Relaxed structures: R-3m PdCoO2(0001) on P63/mmc Ti(0001)

1 cell of PdCoO2(0001) on 1 of Ti(0001), with [2-1-10] along [11-20]; the film is strained by +4.0% and +4.0% in the plane and −1.4% along its normal. The learned potential PET-MAD placed the film on the substrate, for up to three pairs of terminations. DFT then relaxed up to 6 Å on each side of the interface, with the rest of the substrate held and the rest of the film rigid, and the same atoms of each slab alone.

The interface (2 Co, 4 O, 2 Pd and 5 Ti atoms), relaxed in r2SCAN+rVV10:
13
Lattice="2.93 0 0 -1.465 2.5375 0 0 0 33.6" pbc="T T F"
Ti 1.456 0.847 6.624
Ti 0 1.69 8.795
Ti 1.465 0.846 11.155
Ti 0.001 1.693 13.47
Ti 1.473 0.844 15.723
O -1.449 2.53 17.041
Co 1.489 0.832 18.296
O 0.025 1.677 19.153
Pd 0.03 1.675 21.161
O 0.033 1.674 23.154
Co -1.433 2.52 24.067
O 1.497 0.83 24.966
Pd 1.494 0.845 27

The strained slab of R-3m PdCoO2(0001) alone (2 Co, 4 O and 2 Pd atoms), relaxed in r2SCAN+rVV10:
8
Lattice="2.93 0 0 -1.465 2.5375 0 0 0 23.04" pbc="T T F"
O -1.429 2.523 6.72
Co 1.502 0.831 7.567
O 0.037 1.677 8.498
Pd 0.038 1.675 10.469
O 0.04 1.672 12.466
Co -1.426 2.518 13.378
O 1.503 0.828 14.277
Pd 1.5 0.843 16.311

The interface (2 Co, 4 O, 2 Pd and 5 Ti atoms), relaxed in r2SCAN+rVV10:
13
Lattice="2.93 0 0 -1.465 2.5375 0 0 0 34.56" pbc="T T F"
Ti 1.456 0.847 6.851
Ti 0 1.69 9.022
Ti 1.465 0.846 11.381
Ti -0.002 1.683 13.727
Ti 1.476 0.826 15.995
Pd 1.469 2.514 17.974
O 1.448 2.505 20.133
Co -0.018 1.659 21.051
O 1.447 0.813 21.961
Pd 1.448 0.815 23.948
O 1.447 0.82 25.916
Co 1.445 2.512 26.857
O -0.018 1.665 27.681

The strained slab of R-3m PdCoO2(0001) alone (2 Co, 4 O and 2 Pd atoms), relaxed in r2SCAN+rVV10:
8
Lattice="2.93 0 0 -1.465 2.5375 0 0 0 23.04" pbc="T T F"
Pd 1.445 2.51 6.732
O 1.444 2.498 8.755
Co -0.022 1.652 9.668
O 1.442 0.807 10.584
Pd 1.441 0.809 12.579
O 1.44 0.814 14.547
Co 1.438 2.506 15.488
O -0.026 1.66 16.312
